Relaxed crystal structures

Rb2Ba4Ti2O9 (I4/m), relaxed in r2SCAN:
{"group": "I4/m", "cell": {"a": 7.554, "c": 11.402}, "sites": [["Rb", "4e", 0, 0, 0.251], ["Ba", "8h", 0.165, 0.3039, 0], ["Ti", "4d", 0, 0.5, 0.25], ["O", "2a", 0, 0, 0], ["O", "16i", 0.1536, 0.6049, 0.1474]]}

Cs4TiO4 (I-4), relaxed in r2SCAN:
{"group": "I-4", "cell": {"a": 8.492, "c": 6.484}, "sites": [["Cs", "8g", 0.1243, 0.2929, 0.4623], ["Ti", "2a", 0, 0, 0], ["O", "8g", 0.0424, 0.1757, 0.8465]]}

Cs4TiO4 (P21/c), relaxed in r2SCAN:
{"group": "P2_1/c", "cell": {"a": 11.646, "b": 7.156, "c": 11.519, "beta": 111.54}, "sites": [["Cs", "4e", 0.0652, 0.0805, 0.2044], ["Cs", "4e", 0.1562, 0.6145, 0.0784], ["Cs", "4e", 0.373, 0.6723, 0.8932], ["Cs", "4e", 0.4185, 0.1822, 0.7888], ["Ti", "4e", 0.2397, 0.1265, 0.9896], ["O", "4e", 0.0917, 0.2232, 0.9805], ["O", "4e", 0.2159, 0.504, 0.3453], ["O", "4e", 0.3036, 0.5234, 0.6286], ["O", "4e", 0.3468, 0.1782, 0.5045]]}

Cs18Ti4O17 (P-1), relaxed in r2SCAN:
{"group": "P-1", "cell": {"a": 13.741, "b": 7.201, "c": 11.667, "alpha": 90.12, "beta": 65.5, "gamma": 75.75}, "sites": [["Cs", "2i", 0.0688, 0.1525, 0.1443], ["Cs", "2i", 0.0601, 0.2806, 0.6468], ["Cs", "2i", 0.1177, 0.6112, 1.0055], ["Cs", "2i", 0.1212, 0.7721, 0.5041], ["Cs", "2i", 0.3007, 0.4537, 0.6496], ["Cs", "2i", 0.298, 0.7418, 0.1465], ["Cs", "2i", 0.388, -0.0536, 0.4365], ["Cs", "2i", 0.3951, 0.2088, 0.9543], ["Cs", "2i", 0.5036, 0.3205, 0.2186], ["Ti", "2i", 0.2335, 0.0196, 0.794], ["Ti", "2i", 0.2258, 0.2578, 0.306], ["O", "2i", 0.1395, 0.2662, 0.8542], ["O", "2i", 0.1254, 0.1173, 0.3761], ["O", "2i", 0.1736, 0.4313, 0.2158], ["O", "2i", 0.1824, 0.8904, 0.7042], ["O", "2i", 0.2485, 0.3682, 0.433], ["O", "2i", 0.2425, 0.8899, 0.9253], ["O", "2i", 0.3592, 0.0938, 0.2006], ["O", "2i", 0.3705, 0.0465, 0.6878], ["O", "1e", 0.5, 0.5, 0]]}

Rb18Ti4O17 (P-1), relaxed in r2SCAN:
{"group": "P-1", "cell": {"a": 12.954, "b": 6.912, "c": 11.204, "alpha": 92.53, "beta": 65.46, "gamma": 77.92}, "sites": [["Rb", "2i", 0.0543, 0.1396, 0.1413], ["Rb", "2i", 0.0534, 0.2268, 0.6464], ["Rb", "2i", 0.1206, 0.5749, 0.0162], ["Rb", "2i", 0.1236, 0.7383, 0.4959], ["Rb", "2i", 0.28, 0.4506, 0.6638], ["Rb", "2i", 0.2903, 0.7389, 0.1438], ["Rb", "2i", 0.3853, 0.9605, 0.4391], ["Rb", "2i", 0.404, 0.1994, 0.9502], ["Rb", "2i", 0.5047, 0.3085, 0.2081], ["Ti", "2i", 0.2329, 0.005, 0.793], ["Ti", "2i", 0.2172, 0.2362, 0.3073], ["O", "2i", 0.1211, 0.2465, 0.864], ["O", "2i", 0.1162, 0.0743, 0.3633], ["O", "2i", 0.1579, 0.4315, 0.2295], ["O", "2i", 0.1941, 0.8661, 0.681], ["O", "2i", 0.238, 0.3403, 0.4481], ["O", "2i", 0.2383, 0.8616, 0.9241], ["O", "2i", 0.3596, 0.0776, 0.1933], ["O", "2i", 0.3745, 0.0592, 0.6976], ["O", "1e", 0.5, 0.5, 0]]}

Rb9Ti2O9 (P-1), relaxed in r2SCAN:
{"group": "P-1", "cell": {"a": 12.902, "b": 6.939, "c": 11.272, "alpha": 94.92, "beta": 65.39, "gamma": 79.11}, "sites": [["Rb", "2i", 0.0512, 0.1349, 0.1398], ["Rb", "2i", 0.0519, 0.214, 0.6455], ["Rb", "2i", 0.1237, 0.5649, 0.0196], ["Rb", "2i", 0.1247, 0.725, 0.4903], ["Rb", "2i", 0.2729, 0.4528, 0.6722], ["Rb", "2i", 0.293, 0.7358, 0.1378], ["Rb", "2i", 0.3839, 0.9461, 0.4377], ["Rb", "2i", 0.4057, 0.1994, 0.9579], ["Rb", "2i", 0.5014, 0.2879, 0.2452], ["Ti", "2i", 0.2305, 0.0046, 0.7898], ["Ti", "2i", 0.2171, 0.2276, 0.3088], ["O", "2i", 0.1147, 0.2415, 0.8662], ["O", "2i", 0.1157, 0.0644, 0.358], ["O", "2i", 0.16, 0.4234, 0.2344], ["O", "2i", 0.1974, 0.863, 0.671], ["O", "2i", 0.2359, 0.3301, 0.4533], ["O", "2i", 0.2345, 0.8571, 0.9149], ["O", "2i", 0.361, 0.0698, 0.1951], ["O", "2i", 0.3721, 0.0636, 0.6985], ["O", "2i", 0.4997, 0.4683, 0.061]]}

Cs16K2Ti4O17 (P-1), relaxed in r2SCAN:
{"group": "P-1", "cell": {"a": 13.59, "b": 7.179, "c": 11.575, "alpha": 88.59, "beta": 65.73, "gamma": 75.16}, "sites": [["Cs", "2i", 0.0787, 0.1428, 0.1413], ["Cs", "2i", 0.0639, 0.2764, 0.6497], ["Cs", "2i", 0.117, 0.6144, 0.0001], ["Cs", "2i", 0.117, 0.7678, 0.513], ["Cs", "2i", 0.3116, 0.4414, 0.6459], ["Cs", "2i", 0.3013, 0.7303, 0.1597], ["Cs", "2i", 0.3879, 0.9439, 0.4351], ["Cs", "2i", 0.3934, 0.2249, 0.9526], ["K", "2i", 0.5147, 0.271, 0.1869], ["Ti", "2i", 0.2407, 0.0024, 0.7964], ["Ti", "2i", 0.229, 0.2601, 0.3057], ["O", "2i", 0.1515, 0.2531, 0.8535], ["O", "2i", 0.1313, 0.1144, 0.3835], ["O", "2i", 0.1683, 0.4337, 0.2176], ["O", "2i", 0.1797, 0.8761, 0.7176], ["O", "2i", 0.2568, 0.3709, 0.428], ["O", "2i", 0.2539, 0.8733, 0.9293], ["O", "2i", 0.3613, 0.0981, 0.1962], ["O", "2i", 0.38, 0.0178, 0.6851], ["O", "1e", 0.5, 0.5, 0]]}

Cs8BaTi2O9 (P-1), relaxed in r2SCAN:
{"group": "P-1", "cell": {"a": 14.594, "b": 7.097, "c": 11.514, "alpha": 86.7, "beta": 67.98, "gamma": 67.12}, "sites": [["Cs", "2i", 0.0042, 0.1251, 0.1631], ["Ba", "2i", 0.0617, 0.356, 0.6267], ["Cs", "2i", 0.1405, 0.5156, 0.0157], ["Cs", "2i", 0.1524, 0.828, 0.448], ["Cs", "2i", 0.3049, 0.4925, 0.6535], ["Cs", "2i", 0.2946, 0.8047, 0.0857], ["Cs", "2i", 0.3954, 0.9266, 0.4764], ["Cs", "2i", 0.439, 0.2164, 0.9238], ["Cs", "2i", 0.4766, 0.3293, 0.2613], ["Ti", "2i", 0.1986, 0.062, 0.7999], ["Ti", "2i", 0.2059, 0.3302, 0.3094], ["O", "2i", 0.0954, 0.3281, 0.8372], ["O", "2i", 0.0879, 0.2594, 0.3789], ["O", "2i", 0.1481, 0.5842, 0.2587], ["O", "2i", 0.1839, 0.9769, 0.662], ["O", "2i", 0.2351, 0.3762, 0.4437], ["O", "2i", 0.1652, 0.8989, 0.9236], ["O", "2i", 0.3242, 0.1442, 0.188], ["O", "2i", 0.3317, 0.0621, 0.7583], ["O", "1e", 0.5, 0.5, 0], ["O", "1h", 0.5, 0.5, 0.5]]}

Cs8RaTi2O9 (P1), relaxed in r2SCAN:
{"group": "P1", "cell": {"a": 14.964, "b": 7.137, "c": 11.378, "alpha": 86.42, "beta": 68.16, "gamma": 65.74}, "sites": [["Cs", "1a", 0.0042, 0.1251, 0.1631], ["Cs", "1a", 0.9791, 0.9543, 0.87], ["Ra", "1a", 0.0569, 0.4096, 0.661], ["Ra", "1a", 0.9328, 0.6874, 0.3926], ["Cs", "1a", 0.1417, 0.5078, 0.0334], ["Cs", "1a", 0.8393, 0.5646, 1.0156], ["Cs", "1a", 0.2049, 0.8509, 0.4293], ["Cs", "1a", 0.8877, 0.1871, 0.5495], ["Cs", "1a", 0.3043, 0.5285, 0.6725], ["Cs", "1a", 0.6861, 0.5521, 0.3736], ["Cs", "1a", 0.2932, 0.8406, 0.084], ["Cs", "1a", 0.7003, 0.2264, 0.9172], ["Cs", "1a", 0.3978, 0.9773, 0.5101], ["Cs", "1a", 0.6084, 0.1261, 0.5515], ["Cs", "1a", 0.4331, 0.241, 0.9541], ["Cs", "1a", 0.5468, 0.7918, 0.1108], ["Cs", "1a", 0.4831, 0.345, 0.2789], ["Cs", "1a", 0.5245, 0.7047, 0.761], ["Ti", "1a", 0.1932, 0.0609, 0.8258], ["Ti", "1a", 0.7911, 1.0094, 0.2223], ["Ti", "1a", 0.2024, 0.3701, 0.3357], ["Ti", "1a", 0.7835, 0.6956, 0.7183], ["O", "1a", 0.0729, 0.3011, 0.8943], ["O", "1a", 0.9103, 0.7655, 0.1593], ["O", "1a", 0.0862, 0.3048, 0.4104], ["O", "1a", 0.8883, 0.7914, 0.657], ["O", "1a", 0.1456, 0.6229, 0.2801], ["O", "1a", 0.8516, 0.4399, 0.7635], ["O", "1a", 0.1877, 1.006, 0.6735], ["O", "1a", 0.8053, 0.0841, 0.3651], ["O", "1a", 0.2337, 0.4146, 0.4689], ["O", "1a", 0.7595, 0.6475, 0.5789], ["O", "1a", 0.1758, 0.8593, 0.9258], ["O", "1a", 0.8002, 0.2021, 0.1105], ["O", "1a", 0.3159, 0.1693, 0.216], ["O", "1a", 0.6623, 0.8655, 0.8458], ["O", "1a", 0.313, 0.0913, 0.805], ["O", "1a", 0.6712, 0.9685, 0.2674], ["O", "1a", 0.4951, 0.5352, 1.0009], ["O", "1a", 0.4863, 0.5399, 0.4935]]}

Cs6K2BaTi2O9 (P-1), relaxed in r2SCAN:
{"group": "P-1", "cell": {"a": 13.796, "b": 7.023, "c": 11.148, "alpha": 90, "beta": 68.14, "gamma": 72.39}, "sites": [["Cs", "2i", 0.0254, 0.144, 0.1504], ["Ba", "2i", 0.0583, 0.345, 0.6402], ["K", "2i", 0.1214, 0.5598, 0.0061], ["K", "2i", 0.1315, 0.8196, 0.4726], ["Cs", "2i", 0.2987, 0.4986, 0.6573], ["Cs", "2i", 0.2947, 0.7579, 0.114], ["Cs", "2i", 0.3999, 0.909, 0.4527], ["Cs", "2i", 0.4039, 0.2139, 0.9529], ["Cs", "2i", 0.4846, 0.3256, 0.2629], ["Ti", "2i", 0.2029, 0.0458, 0.796], ["Ti", "2i", 0.2008, 0.2945, 0.3163], ["O", "2i", 0.0984, 0.2984, 0.8608], ["O", "2i", 0.0825, 0.2033, 0.4029], ["O", "2i", 0.155, 0.4817, 0.2171], ["O", "2i", 0.1695, 0.9754, 0.6596], ["O", "2i", 0.2139, 0.4234, 0.4493], ["O", "2i", 0.1818, 0.8687, 0.9153], ["O", "2i", 0.329, 0.0995, 0.2218], ["O", "2i", 0.3409, 0.0622, 0.7344], ["O", "1e", 0.5, 0.5, 0], ["O", "1h", 0.5, 0.5, 0.5]]}

Cs5K3BaTi2O9 (P-1), relaxed in r2SCAN:
{"group": "P-1", "cell": {"a": 13.809, "b": 6.847, "c": 10.978, "alpha": 88.98, "beta": 69.39, "gamma": 71.56}, "sites": [["Cs", "2i", 0.0316, 0.1072, 0.1516], ["Ba", "2i", 0.0611, 0.349, 0.6396], ["K", "2i", 0.1218, 0.5466, 0.0094], ["K", "2i", 0.1428, 0.8121, 0.4511], ["Cs", "2i", 0.3021, 0.4917, 0.6585], ["K", "2i", 0.3036, 0.7557, 0.092], ["Cs", "2i", 0.3965, 0.918, 0.4526], ["Cs", "2i", 0.4074, 0.2194, 0.9491], ["Cs", "2i", 0.4803, 0.336, 0.2622], ["Ti", "2i", 0.2073, 0.0296, 0.7973], ["Ti", "2i", 0.1971, 0.3068, 0.3135], ["O", "2i", 0.0969, 0.2801, 0.8673], ["O", "2i", 0.0697, 0.2427, 0.3989], ["O", "2i", 0.1572, 0.5373, 0.2294], ["O", "2i", 0.1739, 0.9624, 0.6575], ["O", "2i", 0.2268, 0.3948, 0.4474], ["O", "2i", 0.1958, 0.8399, 0.9156], ["O", "2i", 0.3089, 0.0884, 0.2107], ["O", "2i", 0.3412, 0.0573, 0.738], ["O", "1e", 0.5, 0.5, 0], ["O", "1h", 0.5, 0.5, 0.5]]}

Cs18Ti4O17 (P-1), relaxed in r2SCAN:
{"group": "P-1", "cell": {"a": 13.79, "b": 14.443, "c": 11.712, "alpha": 90.01, "beta": 65.33, "gamma": 74.8}, "sites": [["Cs", "2i", 0.0587, 0.8269, 0.1447], ["Cs", "2i", 0.0644, 0.3295, 0.1485], ["Cs", "2i", 0.0595, 0.8918, 0.6533], ["Cs", "2i", 0.064, 0.3953, 0.6381], ["Cs", "2i", 0.1273, 0.0499, -0.0023], ["Cs", "2i", 0.1138, 0.5568, 0.0098], ["Cs", "2i", 0.1217, 0.1389, 0.5011], ["Cs", "2i", 0.1199, 0.6382, 0.5059], ["Cs", "2i", 0.299, 0.9849, 0.6442], ["Cs", "2i", 0.3012, 0.4759, 0.6456], ["Cs", "2i", 0.2998, 0.1175, 0.1451], ["Cs", "2i", 0.2993, 0.6265, 0.1455], ["Cs", "2i", 0.4018, 0.1894, 0.4511], ["Cs", "2i", 0.3833, 0.7298, 0.446], ["Cs", "2i", 0.4005, 0.8594, 0.9552], ["Cs", "2i", 0.3853, 0.3313, 0.9419], ["Cs", "2i", 0.4997, 0.9176, 0.2499], ["Cs", "2i", 0.5031, 0.3891, 0.2491], ["Ti", "2i", 0.2264, 0.7555, 0.803], ["Ti", "2i", 0.2293, 0.267, 0.7948], ["Ti", "2i", 0.2247, 0.8723, 0.2999], ["Ti", "2i", 0.2328, 0.3818, 0.2972], ["O", "2i", 0.1215, 0.8729, 0.8742], ["O", "2i", 0.138, 0.392, 0.852], ["O", "2i", 0.1305, 0.7955, 0.3574], ["O", "2i", 0.1293, 0.3158, 0.3691], ["O", "2i", 0.1746, 0.9592, 0.2087], ["O", "2i", 0.1853, 0.4689, 0.2033], ["O", "2i", 0.1771, 0.2071, 0.7044], ["O", "2i", 0.1799, 0.6899, 0.71], ["O", "2i", 0.2339, 0.9301, 0.4329], ["O", "2i", 0.2539, 0.4417, 0.4204], ["O", "2i", 0.2382, 0.2043, 0.9278], ["O", "2i", 0.248, 0.6864, 0.9269], ["O", "2i", 0.3629, 0.7901, 0.1998], ["O", "2i", 0.3677, 0.299, 0.1903], ["O", "2i", 0.3609, 0.7715, 0.6963], ["O", "2i", 0.368, 0.2783, 0.6935], ["O", "1d", 0.5, 0, 0], ["O", "1f", 0.5, 0, 0.5]]}

Cs18Ti4O17 (P-1), relaxed in MS2:
{"group": "P-1", "cell": {"a": 13.746, "b": 7.191, "c": 11.646, "alpha": 89.91, "beta": 65.37, "gamma": 75.6}, "sites": [["Cs", "2i", 0.0699, 0.152, 0.1438], ["Cs", "2i", 0.0595, 0.2833, 0.6461], ["Cs", "2i", 0.1172, 0.6115, 0.0053], ["Cs", "2i", 0.1215, 0.7758, 0.5043], ["Cs", "2i", 0.2989, 0.4532, 0.649], ["Cs", "2i", 0.299, 0.7409, 0.1446], ["Cs", "2i", 0.3878, 0.9486, 0.4374], ["Cs", "2i", 0.3949, 0.2114, 0.956], ["Cs", "2i", 0.5032, 0.3174, 0.2182], ["Ti", "2i", 0.2331, 0.021, 0.7935], ["Ti", "2i", 0.225, 0.2591, 0.3055], ["O", "2i", 0.1392, 0.2684, 0.853], ["O", "2i", 0.1237, 0.1202, 0.3766], ["O", "2i", 0.1743, 0.4312, 0.2129], ["O", "2i", 0.1829, 0.8927, 0.7024], ["O", "2i", 0.2469, 0.3711, 0.4326], ["O", "2i", 0.241, 0.8903, 0.9257], ["O", "2i", 0.3588, 0.0935, 0.2009], ["O", "2i", 0.3704, 0.0478, 0.6874], ["O", "1e", 0.5, 0.5, 0]]}

Cs18Ti4O17 (P21/c), relaxed in r2SCAN:
{"group": "P2_1/c", "cell": {"a": 11.657, "b": 7.198, "c": 24.095, "beta": 90.7}, "sites": [["Cs", "4e", 0.0466, 0.1473, 0.8997], ["Cs", "4e", 0.0718, 0.5552, 0.2139], ["Cs", "4e", 0.0979, 0.1589, 0.5518], ["Cs", "4e", 0.1807, 0.0734, 0.189], ["Cs", "4e", 0.2222, 0.6792, 0.5012], ["Cs", "4e", 0.3097, 0.0893, 0.8079], ["Cs", "4e", 0.381, 0.109, 0.4428], ["Cs", "4e", 0.428, 0.569, 0.7784], ["Cs", "4e", 0.45, 0.139, 0.1], ["Ti", "4e", 0.1712, 0.6304, 0.8611], ["Ti", "4e", 0.3413, 0.6056, 0.132], ["O", "2a", 0, 0, 0], ["O", "4e", 0.0593, 0.715, 0.3335], ["O", "4e", 0.1293, 0.5316, 0.9277], ["O", "4e", 0.1912, 0.0595, 0.3115], ["O", "4e", 0.2063, 0.7345, 0.1274], ["O", "4e", 0.3103, 0.7485, 0.8728], ["O", "4e", 0.3277, 0.0953, 0.6792], ["O", "4e", 0.3764, 0.5127, 0.0635], ["O", "4e", 0.4602, 0.7459, 0.6565]]}
